Relaxed structures: P-1 CaGe2O5(100) on P63/mmc SrIn2P2(0001)

2 cells of CaGe2O5(100) on 5 of SrIn2P2(0001), with [001] along [1-100]; the film is strained by +4.7% and −4.8% in the plane and +0.5% along its normal. The learned potential PET-MAD placed the film on the substrate, for up to three pairs of terminations. DFT then relaxed up to 6 Å on each side of the interface, with the rest of the substrate held and the rest of the film rigid, and the same atoms of each slab alone.

The interface (16 Ca, 32 Ge, 30 In, 80 O, 30 P and 15 Sr atoms), relaxed in r2SCAN+rVV10:
203
Lattice="0 7.1145 0 -10.269 -3.5573 0 0 0 60.48" pbc="T T F"
In -8.216 -2.37 7.517
In -6.162 1.188 7.517
In -2.054 1.188 7.517
In -4.108 4.745 7.517
In 0 4.745 7.517
P -6.161 -1.183 8.729
P -8.215 2.374 8.729
P -4.108 2.375 8.729
P 0 2.374 8.729
P -2.054 5.932 8.729
Sr -8.215 0.002 10.656
Sr -4.107 0.002 10.656
Sr 0 0.002 10.656
Sr -6.161 3.559 10.656
Sr -2.054 3.559 10.656
P -8.215 -2.372 12.639
P -6.161 1.186 12.639
P -2.054 1.186 12.639
P -4.108 4.743 12.639
P 0 4.743 12.639
In -6.161 -1.186 13.773
In -8.215 2.371 13.773
In -4.108 2.372 13.773
In 0 2.372 13.773
In -2.054 5.929 13.773
In -6.161 -1.186 16.552
In -8.215 2.371 16.552
In -4.108 2.372 16.552
In 0 2.372 16.552
In -2.054 5.929 16.552
P -8.215 -2.372 17.687
P -6.161 1.186 17.687
P -2.054 1.186 17.687
P -4.108 4.743 17.687
P 0 4.743 17.687
Sr -8.215 0 19.633
Sr -4.108 0 19.633
Sr 0 0 19.633
Sr -6.161 3.557 19.633
Sr -2.054 3.557 19.633
P -6.161 -1.186 21.579
P -8.215 2.371 21.579
P -4.108 2.372 21.579
P 0 2.372 21.579
P -2.054 5.929 21.579
In -8.215 -2.372 22.713
In -6.161 1.186 22.713
In -2.054 1.186 22.713
In -4.108 4.743 22.713
In 0 4.743 22.713
In -8.215 -2.372 25.492
In -6.161 1.186 25.492
In -2.054 1.186 25.492
In -4.108 4.743 25.492
In 0 4.743 25.492
P -6.161 -1.186 26.627
P -8.215 2.371 26.627
P -4.108 2.372 26.627
P 0 2.372 26.627
P -2.054 5.929 26.627
Sr -0.014 0.029 28.543
Sr -2.045 3.58 28.505
Sr -8.197 -0.022 28.597
Sr -4.142 0.009 28.61
Sr -6.16 3.517 28.611
P -10.246 1.153 30.406
P -8.301 -2.41 30.511
P -2.108 1.334 30.45
P -4.088 4.632 30.53
P -6.12 1.215 30.848
In -2.086 6.049 31.244
In -6.187 -1.25 31.498
In -8.347 2.361 31.764
In -0.079 2.414 31.813
In -4.005 2.326 32.113
O -9.694 2.183 33.578
O -7.234 2.896 33.575
Ge -6.227 4.415 33.634
Ge -1.215 5.862 33.591
O -3.084 1.339 33.685
O -4.612 3.605 33.883
O -1.97 4.219 33.898
O -8.046 0.465 34.64
O -1.574 -0.282 35.029
Ge -8.415 2.317 34.963
O -6.699 -1.811 35.07
O -4 -1.231 35.121
Ge -3.294 0.421 35.141
Ge -3.318 4.254 35.074
O -8.973 -2.934 35.211
Ge -8.42 -1.165 35.326
O -10.243 -0.873 35.609
O -5.041 0.91 35.557
O -7.186 2.581 36.339
O -9.655 1.902 36.452
O -4.443 3.63 36.51
O -2.113 4.383 36.478
Ge -5.499 2.229 36.574
Ge -0.402 4.037 36.613
Ca -0.367 0.573 36.713
Ca -5.55 -1.075 36.822
O -2.816 0.97 36.93
O -7.975 -0.74 37.088
O -5.601 1.496 38.196
O -0.472 3.301 38.227
Ca -8.049 1.728 38.35
Ca -2.901 3.507 38.417
Ge -2.939 0.148 38.523
O -9.069 -3.105 38.593
Ge -8.086 -1.668 38.59
O -3.937 -1.29 38.58
O -1.287 -0.309 38.735
O -6.422 -2.115 38.754
O -8.486 -0.389 39.705
O -3.351 1.39 39.705
O -9.765 1.782 39.804
O -4.631 3.561 39.804
Ge -5.145 -1.782 40.072
Ge -0.011 -0.003 40.072
Ge -5.145 1.776 40.073
Ge -0.01 3.554 40.073
O -5.659 -0.009 40.34
O -0.524 1.769 40.34
O -6.939 2.162 40.44
O -1.804 3.941 40.44
O -8.988 3.886 41.392
O -3.853 5.665 41.392
O -6.335 4.84 41.547
O -1.2 6.618 41.547
Ge -7.335 3.403 41.617
Ge -2.2 5.182 41.617
Ca -7.407 -0.028 41.764
Ca -2.273 1.75 41.764
O -9.832 0.298 41.958
O -4.697 2.077 41.958
O -7.451 2.511 43.145
O -2.317 4.29 43.145
Ca -9.878 2.84 43.338
Ca -4.743 4.619 43.338
Ge -9.95 -0.595 43.486
Ge -4.816 1.184 43.486
O -5.816 -0.252 43.557
O -0.682 1.526 43.557
O -8.297 -1.076 43.71
O -3.163 0.703 43.71
O -5.212 2.425 44.663
O -0.077 4.204 44.663
O -6.491 4.596 44.763
O -1.357 6.375 44.763
Ge -7.005 -0.746 45.031
Ge -1.871 1.032 45.031
Ge -7.005 2.811 45.031
Ge -1.871 4.59 45.031
O -7.519 1.026 45.299
O -2.385 2.805 45.299
O -8.799 3.197 45.398
O -3.664 4.976 45.398
O -5.713 -0.414 46.351
O -0.579 1.365 46.351
O -8.195 -1.239 46.505
O -3.061 0.539 46.505
Ge -9.195 -2.676 46.575
Ge -4.061 -0.897 46.575
Ca -9.268 1.007 46.722
Ca -4.133 2.786 46.722
O -6.558 3.112 46.917
O -1.423 4.891 46.917
O -9.276 3.609 48.122
O -4.142 5.387 48.122
Ca -6.602 -1.459 48.309
Ca -1.467 0.32 48.309
Ge -6.669 2.231 48.439
Ge -1.534 4.01 48.439
O -7.669 0.8 48.532
O -2.534 2.579 48.532
O -10.156 -0.064 48.666
O -5.021 1.714 48.666
O -7.042 3.489 49.591
O -1.907 5.268 49.591
O -8.316 -1.406 49.859
O -3.182 0.373 49.859
Ge -8.886 0.34 49.969
Ge -3.752 2.119 49.969
Ge -8.814 3.865 50.092
Ge -3.68 5.644 50.092
O -9.44 2.063 50.182
O -4.306 3.842 50.182
O -5.502 -1.021 50.302
O -0.368 0.758 50.302
O -7.708 0.623 51.398
O -2.574 2.401 51.398
Ge -6.047 0.111 51.542
Ge -0.912 1.889 51.542
O -10.194 -0.197 51.606
O -5.059 1.582 51.606
Ca -5.976 3.965 51.641
Ca -0.842 5.744 51.641
O -8.293 3.972 51.843
O -3.159 5.75 51.843
Ca -8.414 -1.198 52.748
Ca -3.28 0.581 52.748
O -6.136 -0.93 52.951
O -1.002 0.849 52.951

The strained slab of P-1 CaGe2O5(100) alone (16 Ca, 32 Ge and 80 O atoms), relaxed in r2SCAN+rVV10:
128
Lattice="0 7.1145 0 -10.269 -3.5573 0 0 0 33.6" pbc="T T F"
O -8.303 2.512 7.047
O -3.169 4.291 7.047
O -5.793 2.895 7.381
O -0.659 4.674 7.38
O -8.343 -0.019 7.797
O -3.207 1.761 7.797
Ge -9.32 1.409 7.885
Ge -4.185 3.188 7.886
Ge -7.304 3.434 8.196
Ge -2.17 5.213 8.196
O -6.79 -1.981 8.448
O -1.656 -0.202 8.447
O -8.928 -3.025 8.856
Ge -8.469 -1.33 8.92
O -3.794 -1.246 8.857
Ge -3.335 0.449 8.921
O -5.151 0.662 9.361
O -0.016 2.44 9.361
O -9.576 1.636 9.789
O -4.442 3.415 9.789
O -7.115 2.652 9.869
O -1.98 4.43 9.869
Ca -5.516 -1.464 10.221
Ca -0.381 0.315 10.221
Ge -5.519 2.084 10.237
Ge -0.385 3.862 10.236
O -7.943 -0.75 10.622
O -2.808 1.028 10.622
O -5.682 1.553 11.877
Ca -8.067 1.767 11.906
O -0.547 3.332 11.877
Ca -2.932 3.546 11.906
O -9.085 -3.098 12.15
Ge -8.083 -1.656 12.151
O -3.95 -1.319 12.15
Ge -2.949 0.123 12.151
O -6.431 -2.138 12.336
O -1.296 -0.36 12.336
O -8.492 -0.394 13.298
O -3.357 1.385 13.298
O -9.771 1.777 13.397
O -4.637 3.555 13.397
Ge -5.151 1.77 13.666
Ge -0.016 3.549 13.666
Ge -5.151 5.327 13.666
Ge -0.016 7.106 13.666
O -5.665 -0.015 13.934
O -0.53 1.764 13.934
O -6.944 2.156 14.033
O -1.81 3.935 14.033
O -8.993 3.881 14.986
O -3.859 5.66 14.986
O -6.341 4.834 15.14
O -1.206 6.613 15.14
Ge -7.34 3.398 15.21
Ge -2.206 5.176 15.21
Ca -7.413 -0.034 15.357
Ca -2.279 1.745 15.357
O -9.838 0.293 15.552
O -4.703 2.071 15.552
O -7.457 2.505 16.738
O -2.323 4.284 16.738
Ca -9.884 2.835 16.932
Ca -4.749 4.613 16.932
Ge -9.956 -0.6 17.079
Ge -4.822 1.179 17.079
O -5.822 -0.258 17.15
O -0.688 1.521 17.15
O -8.303 -1.081 17.303
O -3.169 0.698 17.303
O -5.218 2.42 18.257
O -0.083 4.199 18.257
O -6.497 4.591 18.356
O -1.363 6.37 18.356
Ge -7.011 -0.752 18.624
Ge -1.877 1.027 18.624
Ge -7.011 2.806 18.625
Ge -1.877 4.585 18.625
O -7.525 1.021 18.892
O -2.391 2.799 18.892
O -8.805 3.192 18.991
O -3.67 4.971 18.991
O -5.719 -0.419 19.944
O -0.585 1.359 19.944
O -8.201 -1.245 20.098
O -3.067 0.534 20.098
Ge -9.201 -2.681 20.168
Ge -4.066 -0.902 20.168
Ca -9.274 1.002 20.316
Ca -4.139 2.781 20.316
O -6.564 3.107 20.51
O -1.429 4.886 20.51
O -9.282 3.603 21.715
O -4.147 5.382 21.715
Ca -6.608 -1.464 21.902
Ca -1.473 0.314 21.902
Ge -6.675 2.226 22.032
Ge -1.54 4.005 22.032
O -7.675 0.795 22.125
O -2.54 2.574 22.125
O -10.162 -0.07 22.259
O -5.027 1.709 22.259
O -7.048 3.483 23.185
O -1.913 5.262 23.185
O -8.322 -1.411 23.452
O -3.188 0.367 23.452
Ge -8.892 0.335 23.562
Ge -3.758 2.114 23.562
Ge -8.82 3.86 23.685
Ge -3.686 5.638 23.685
O -9.446 2.058 23.775
O -4.311 3.837 23.775
O -5.508 -1.026 23.895
O -0.374 0.753 23.895
O -7.714 0.617 24.992
O -2.58 2.396 24.992
Ge -6.053 0.105 25.135
Ge -0.918 1.884 25.135
O -10.2 -0.202 25.2
O -5.065 1.576 25.2
Ca -5.982 3.96 25.234
Ca -0.848 5.738 25.234
O -8.299 3.966 25.436
O -3.165 5.745 25.436
Ca -8.42 -1.204 26.341
Ca -3.286 0.575 26.341
O -6.142 -0.935 26.544
O -1.007 0.843 26.544

The interface (16 Ca, 32 Ge, 30 In, 80 O, 30 P and 15 Sr atoms), relaxed in r2SCAN+rVV10:
203
Lattice="0 7.1145 0 -10.269 -3.5573 0 0 0 60.48" pbc="T T F"
In -8.216 -2.37 7
In -6.162 1.188 7
In -2.054 1.188 7
In -4.108 4.745 7
In 0 4.745 7
P -6.161 -1.183 8.212
P -8.215 2.374 8.212
P -4.108 2.375 8.212
P 0 2.374 8.212
P -2.054 5.932 8.212
Sr -8.215 0.002 10.14
Sr -4.107 0.002 10.14
Sr 0 0.002 10.14
Sr -6.161 3.559 10.14
Sr -2.054 3.559 10.14
P -8.215 -2.372 12.123
P -6.161 1.186 12.123
P -2.054 1.186 12.123
P -4.108 4.743 12.123
P 0 4.743 12.123
In -6.161 -1.186 13.257
In -8.215 2.371 13.257
In -4.108 2.372 13.257
In 0 2.372 13.257
In -2.054 5.929 13.257
In -6.161 -1.186 16.036
In -8.215 2.371 16.036
In -4.108 2.372 16.036
In 0 2.372 16.036
In -2.054 5.929 16.036
P -8.215 -2.372 17.17
P -6.161 1.186 17.17
P -2.054 1.186 17.17
P -4.108 4.743 17.17
P 0 4.743 17.17
Sr -8.215 0 19.117
Sr -4.108 0 19.117
Sr 0 0 19.117
Sr -6.161 3.557 19.117
Sr -2.054 3.557 19.117
P -6.161 -1.186 21.063
P -8.215 2.371 21.063
P -4.108 2.372 21.063
P 0 2.372 21.063
P -2.054 5.929 21.063
In -8.215 -2.372 22.197
In -6.161 1.186 22.197
In -2.054 1.186 22.197
In -4.108 4.743 22.197
In 0 4.743 22.197
In -8.215 -2.372 24.976
In -6.161 1.186 24.976
In -2.054 1.186 24.976
In -4.108 4.743 24.976
In 0 4.743 24.976
P -6.161 -1.186 26.111
P -8.215 2.371 26.111
P -4.108 2.372 26.111
P 0 2.372 26.111
P -2.054 5.929 26.111
Sr -10.263 -3.531 28.014
Sr -2.058 3.563 28.045
Sr -8.24 0.004 28.058
Sr -4.098 0.008 28.073
Sr -6.117 3.501 28.09
P -8.236 -2.425 29.948
P -2.035 1.276 29.852
P -10.265 1.204 29.982
P -6.152 1.161 30.149
P -4.032 4.645 30.184
In -6.164 -1.296 30.871
In -2.01 6.086 30.888
In -8.27 2.365 31.146
In -10.217 -1.171 31.288
In -3.946 2.193 31.578
O -1.739 -0.225 32.82
O -6.405 -1.352 32.981
Ca -6.2 0.793 33.945
Ca -1.113 2.263 34.144
Ge -6.213 4.54 34.214
Ge -1.161 6.084 34.215
O -9.709 2.352 34.266
O -7.105 2.999 34.295
O -4.578 4.018 34.389
O -1.895 4.51 34.483
O -7.991 0.694 35.329
O -1.546 0.233 35.46
O -2.882 2.397 35.466
O -6.671 -1.512 35.572
Ge -8.451 2.583 35.551
Ge -3.317 4.255 35.653
O -8.993 -2.698 35.824
O -3.843 -0.994 35.848
Ge -8.38 -0.967 35.963
Ge -3.273 0.718 35.969
O -5.12 1.106 36.142
O -10.228 -0.635 36.176
O -7.259 2.79 37.033
O -9.691 2.087 37.131
O -2.128 4.571 37.112
O -4.542 3.83 37.185
Ge -5.571 2.414 37.254
Ge -0.429 4.222 37.281
Ca -0.368 0.704 37.429
Ca -5.502 -1.066 37.458
O -7.962 -0.63 37.724
O -2.826 1.086 37.707
O -5.615 1.581 38.836
O -0.465 3.37 38.853
Ca -8.031 1.869 39.066
Ca -2.897 3.648 39.066
Ge -8.104 -1.565 39.214
Ge -2.969 0.213 39.214
O -9.104 -3.002 39.285
O -3.97 -1.224 39.285
O -6.451 -2.047 39.438
O -1.316 -0.268 39.438
O -8.5 -0.324 40.391
O -3.366 1.454 40.391
O -9.78 1.847 40.491
O -4.645 3.625 40.491
Ge -5.159 -1.717 40.759
Ge -0.025 0.061 40.759
Ge -5.159 1.84 40.76
Ge -0.024 3.619 40.76
O -5.673 0.055 41.027
O -0.538 1.834 41.027
O -6.953 2.227 41.126
O -1.818 4.005 41.126
O -9.002 3.951 42.079
O -3.867 5.73 42.079
O -6.349 4.904 42.233
O -1.214 6.683 42.233
Ge -7.349 3.468 42.303
Ge -2.214 5.247 42.303
Ca -7.421 0.036 42.451
Ca -2.287 1.815 42.451
O -9.846 0.363 42.645
O -4.712 2.141 42.645
O -7.466 2.575 43.831
O -2.331 4.354 43.831
Ca -9.892 2.905 44.025
Ca -4.758 4.683 44.025
Ge -9.964 -0.53 44.173
O -5.83 -0.188 44.244
Ge -4.83 1.249 44.173
O -0.696 1.591 44.244
O -8.311 -1.011 44.397
O -3.177 0.768 44.397
O -5.226 2.49 45.35
O -0.092 4.269 45.35
O -6.505 4.661 45.449
O -1.371 6.44 45.449
Ge -7.02 -0.682 45.718
Ge -1.885 1.097 45.718
Ge -7.019 2.876 45.718
Ge -1.885 4.655 45.718
O -7.533 1.091 45.985
O -2.399 2.869 45.985
O -8.813 3.262 46.085
O -3.679 5.041 46.085
O -5.728 -0.349 47.038
O -0.593 1.429 47.038
O -8.21 -1.175 47.192
O -3.075 0.604 47.192
Ge -9.209 -2.611 47.262
Ge -4.075 -0.833 47.262
Ca -9.282 1.072 47.409
Ca -4.147 2.851 47.409
O -6.572 3.177 47.603
O -1.438 4.955 47.603
O -9.335 3.602 48.751
O -4.201 5.381 48.751
Ca -6.705 -1.258 49.023
Ca -1.57 0.521 49.023
Ge -6.617 2.356 49.209
Ge -1.483 4.135 49.209
O -7.651 0.951 49.32
O -2.516 2.729 49.32
O -10.052 0.249 49.445
O -4.918 2.027 49.445
O -7.087 3.68 50.286
O -1.953 5.459 50.286
Ge -8.946 -3.072 50.483
Ge -3.811 -1.293 50.483
O -8.306 -1.376 50.707
O -3.172 0.403 50.707
O -5.515 -0.724 50.822
O -0.381 1.054 50.822
Ge -8.864 0.496 50.938
Ge -3.73 2.274 50.938
O -9.301 2.403 51.147
O -4.166 4.181 51.147
O -7.563 0.779 52.148
O -2.429 2.557 52.148
O -10.236 0.139 52.155
O -5.102 1.918 52.155
Ge -5.885 0.306 52.287
Ge -0.75 2.085 52.287
Ca -6.001 4.286 52.369
Ca -0.867 6.064 52.369
O -5.536 -0.906 53.439
O -0.402 0.872 53.439

The strained slab of P-1 CaGe2O5(100) alone (16 Ca, 32 Ge and 80 O atoms), relaxed in r2SCAN+rVV10:
128
Lattice="0 7.1145 0 -10.269 -3.5573 0 0 0 33.6" pbc="T T F"
O -6.587 -1.436 6.605
O -1.452 0.342 6.604
Ca -6.167 0.514 7.642
Ca -1.032 2.292 7.642
Ge -6.263 4.464 7.756
Ge -1.128 6.243 7.755
O -9.739 2.17 7.922
O -7.078 2.865 7.87
O -4.604 3.948 7.921
O -1.944 4.644 7.87
O -7.965 0.592 8.91
O -2.83 2.37 8.91
Ge -8.426 2.505 9.101
Ge -3.291 4.283 9.101
O -6.643 -1.637 9.226
O -1.508 0.142 9.226
O -8.99 -2.75 9.323
O -3.856 -0.972 9.323
Ge -8.341 -1.052 9.55
Ge -3.207 0.726 9.55
O -10.197 -0.678 9.734
O -5.063 1.101 9.734
O -7.238 2.746 10.584
O -2.104 4.525 10.584
O -9.633 2.052 10.72
O -4.499 3.83 10.72
Ge -5.537 2.428 10.809
Ge -0.402 4.207 10.809
Ca -5.445 -1.078 11.015
Ca -0.311 0.701 11.015
O -7.957 -0.638 11.293
O -2.823 1.14 11.293
O -5.592 1.62 12.409
O -0.458 3.399 12.409
Ca -8 1.888 12.631
Ca -2.865 3.666 12.631
O -9.072 -2.984 12.85
Ge -8.072 -1.547 12.779
O -3.938 -1.205 12.85
Ge -2.938 0.232 12.779
O -6.419 -2.028 13.003
O -1.285 -0.249 13.003
O -8.468 -0.306 13.956
O -3.334 1.473 13.956
O -9.748 1.865 14.055
O -4.613 3.644 14.055
Ge -10.262 -3.477 14.324
Ge -5.127 -1.699 14.324
Ge -10.262 0.08 14.324
Ge -5.127 1.859 14.324
O -5.641 0.074 14.592
O -0.507 1.852 14.592
O -6.921 2.245 14.691
O -1.786 4.024 14.691
O -8.97 3.97 15.644
O -3.835 5.748 15.644
O -6.317 4.923 15.798
O -1.183 6.701 15.798
Ge -7.317 3.486 15.868
Ge -2.182 5.265 15.868
Ca -7.389 0.055 16.015
Ca -2.255 1.833 16.015
O -9.814 0.381 16.21
O -4.68 2.16 16.21
O -7.434 2.594 17.396
O -2.299 4.372 17.396
Ca -9.86 2.923 17.59
Ca -4.726 4.702 17.59
Ge -9.933 -0.511 17.737
Ge -4.798 1.267 17.737
O -5.799 -0.169 17.808
O -0.664 1.609 17.808
O -8.28 -0.993 17.962
O -3.145 0.786 17.962
O -5.194 2.508 18.915
O -0.06 4.287 18.915
O -6.474 4.679 19.014
O -1.339 6.458 19.014
Ge -6.988 -0.663 19.282
Ge -1.853 1.116 19.282
Ge -6.988 2.894 19.283
Ge -1.853 4.673 19.283
O -7.502 1.109 19.55
O -2.367 2.888 19.55
O -8.781 3.281 19.649
O -3.647 5.059 19.649
O -5.696 -0.331 20.602
O -0.561 1.448 20.602
Ge -9.177 -2.593 20.826
O -8.178 -1.156 20.756
Ge -4.043 -0.814 20.826
O -3.043 0.622 20.756
Ca -9.25 1.09 20.974
Ca -4.115 2.869 20.974
O -6.54 3.195 21.168
O -1.406 4.974 21.168
O -9.303 3.62 22.315
O -4.169 5.399 22.315
Ca -6.673 -1.239 22.588
Ca -1.538 0.539 22.588
Ge -6.585 2.375 22.774
Ge -1.451 4.154 22.774
O -7.619 0.969 22.885
O -2.485 2.748 22.885
O -10.021 0.267 23.01
O -4.886 2.046 23.01
O -7.055 3.699 23.85
O -1.921 5.477 23.85
Ge -8.914 -3.053 24.048
Ge -3.78 -1.275 24.048
O -8.274 -1.357 24.272
O -3.14 0.421 24.272
O -5.483 -0.706 24.387
O -0.349 1.073 24.387
Ge -8.833 0.514 24.502
Ge -3.698 2.293 24.502
O -9.269 2.421 24.712
O -4.135 4.2 24.712
O -10.205 0.158 25.719
O -7.531 0.797 25.713
O -5.07 1.936 25.719
O -2.397 2.576 25.713
Ge -5.853 0.325 25.852
Ge -0.719 2.103 25.852
Ca -5.969 4.304 25.934
Ca -0.835 6.083 25.934
O -5.505 -0.888 27.003
O -0.37 0.891 27.003

The interface (16 Ca, 32 Ge, 30 In, 80 O, 30 P and 15 Sr atoms), relaxed in r2SCAN+rVV10:
203
Lattice="0 7.1145 0 -10.269 -3.5573 0 0 0 60.48" pbc="T T F"
In -8.216 -2.37 7.401
In -6.162 1.188 7.401
In -2.054 1.188 7.401
In -4.108 4.745 7.401
In 0 4.745 7.401
P -6.161 -1.183 8.613
P -8.215 2.374 8.613
P -4.108 2.375 8.613
P 0 2.374 8.613
P -2.054 5.932 8.613
Sr -8.215 0.002 10.54
Sr -4.107 0.002 10.54
Sr 0 0.002 10.54
Sr -6.161 3.559 10.54
Sr -2.054 3.559 10.54
P -8.215 -2.372 12.523
P -6.161 1.186 12.523
P -2.054 1.186 12.523
P -4.108 4.743 12.523
P 0 4.743 12.523
In -6.161 -1.186 13.658
In -8.215 2.371 13.658
In -4.108 2.372 13.658
In 0 2.372 13.658
In -2.054 5.929 13.658
In -6.161 -1.186 16.437
In -8.215 2.371 16.437
In -4.108 2.372 16.437
In 0 2.372 16.437
In -2.054 5.929 16.437
P -8.215 -2.372 17.571
P -6.161 1.186 17.571
P -2.054 1.186 17.571
P -4.108 4.743 17.571
P 0 4.743 17.571
Sr -8.215 0 19.517
Sr -4.108 0 19.517
Sr 0 0 19.517
Sr -6.161 3.557 19.517
Sr -2.054 3.557 19.517
P -6.161 -1.186 21.463
P -8.215 2.371 21.463
P -4.108 2.372 21.463
P 0 2.372 21.463
P -2.054 5.929 21.463
In -8.215 -2.372 22.598
In -6.161 1.186 22.598
In -2.054 1.186 22.598
In -4.108 4.743 22.598
In 0 4.743 22.598
In -8.215 -2.372 25.377
In -6.161 1.186 25.377
In -2.054 1.186 25.377
In -4.108 4.743 25.377
In 0 4.743 25.377
P -6.161 -1.186 26.511
P -8.215 2.371 26.511
P -4.108 2.372 26.511
P 0 2.372 26.511
P -2.054 5.929 26.511
Sr -10.234 -3.522 28.431
Sr -4.115 -0.027 28.395
Sr -2.075 3.565 28.416
Sr -8.227 -0.039 28.484
Sr -6.185 3.499 28.572
P -10.251 1.189 30.229
P -2.123 1.23 30.186
P -8.348 -2.463 30.537
P -6.067 1.083 30.457
P -4.034 4.718 30.81
In -1.823 6.093 31.276
In -6.323 -1.302 31.411
In -0.324 2.578 31.701
In -8.178 2.008 31.755
In -3.995 2.186 31.822
O -1.696 -0.402 33.303
O -6.365 -1.386 33.579
Ca -9.076 -2.898 33.67
Ca -3.978 -1.206 33.818
O -4.279 0.808 34.63
O -9.248 -1.053 34.797
Ca -6.588 0.95 34.838
Ca -1.28 2.695 34.954
Ge -1.33 6.298 34.985
O -9.894 2.586 35.089
O -7.44 3.296 35.065
Ge -6.427 4.725 35.08
O -4.786 4.176 35.151
O -2.264 4.822 35.156
O -1.832 0.514 36.014
O -6.921 -1.2 36.252
O -8.246 1.006 36.324
O -3.062 2.676 36.347
Ge -3.695 0.926 36.364
Ge -8.771 -0.836 36.528
O -4.12 -0.91 36.638
Ge -8.719 2.745 36.602
Ge -3.571 4.422 36.587
O -9.244 -2.644 36.882
O -5.447 1.306 36.926
O -0.292 3.103 36.985
O -7.442 3.048 37.915
O -2.341 4.828 37.919
O -9.984 2.252 37.996
O -4.81 3.999 37.997
Ge -5.792 2.549 38.104
Ge -0.676 4.359 38.129
Ca -0.781 0.918 38.223
Ca -5.823 -0.816 38.254
O -8.292 -0.534 38.445
O -3.193 1.135 38.4
O -5.905 1.675 39.631
O -0.771 3.454 39.631
Ca -8.332 2.005 39.825
Ca -3.197 3.783 39.825
O -9.405 -2.867 40.044
Ge -8.404 -1.43 39.972
O -4.27 -1.088 40.044
Ge -3.27 0.349 39.972
O -6.751 -1.911 40.197
O -1.617 -0.132 40.197
O -8.8 -0.189 41.15
O -3.666 1.59 41.15
O -10.08 1.982 41.249
O -4.945 3.761 41.249
Ge -5.46 -1.582 41.517
Ge -0.325 0.197 41.517
Ge -5.459 1.976 41.518
Ge -0.325 3.755 41.518
O -5.973 0.191 41.785
O -0.839 1.969 41.785
O -7.253 2.362 41.885
O -2.119 4.141 41.885
O -9.302 -3.028 42.837
O -4.167 -1.249 42.837
O -6.649 -2.075 42.992
O -1.515 -0.296 42.992
Ge -7.649 3.603 43.061
Ge -2.514 5.382 43.061
Ca -7.722 0.172 43.209
Ca -2.587 1.951 43.209
O -10.146 0.498 43.403
O -5.012 2.277 43.403
O -7.766 2.711 44.59
O -2.631 4.489 44.59
Ca -10.192 3.04 44.783
Ca -5.058 4.819 44.783
Ge -10.265 -0.394 44.931
Ge -5.13 1.384 44.931
O -6.131 -0.053 45.002
O -0.996 1.726 45.002
O -8.612 -0.875 45.155
O -3.477 0.903 45.155
O -5.526 2.626 46.108
O -0.392 4.404 46.108
O -6.806 -2.318 46.207
O -1.671 -0.539 46.207
Ge -7.32 -0.546 46.476
Ge -2.186 1.233 46.476
Ge -7.32 3.011 46.476
Ge -2.185 4.79 46.476
O -7.834 1.226 46.744
O -2.699 3.005 46.744
O -9.114 3.398 46.843
O -3.979 5.176 46.843
O -6.028 -0.214 47.796
O -0.894 1.565 47.796
Ge -9.508 -2.458 47.992
O -8.524 -1.005 47.993
Ge -4.374 -0.679 47.992
O -3.389 0.774 47.993
Ca -9.546 1.219 48.232
Ca -4.412 2.998 48.232
O -6.794 3.231 48.258
O -1.66 5.009 48.258
O -9.63 3.767 49.518
O -4.496 5.545 49.518
Ca -6.945 -0.886 49.916
Ca -1.81 0.892 49.916
Ge -6.967 2.686 49.898
Ge -1.833 4.464 49.898
O -5.391 2.047 50.242
O -0.257 3.826 50.242
O -8.077 1.371 50.342
O -2.942 3.15 50.342
O -7.29 4.105 50.8
O -2.156 5.884 50.8
Ge -9.097 -2.788 51.234
Ge -3.963 -1.01 51.234
O -8.664 -1.091 51.309
O -3.529 0.688 51.309
O -5.658 -0.41 51.685
O -0.524 1.369 51.685
Ge -5.206 1.302 51.93
Ge -0.072 3.081 51.93
Ge -8.326 1.558 52.236
Ge -3.192 3.337 52.236
O -9.222 3.032 52.362
O -4.088 4.811 52.362
O -6.714 1.793 52.771
O -1.58 3.572 52.771
O -9.385 0.498 53.069
O -4.25 2.277 53.069
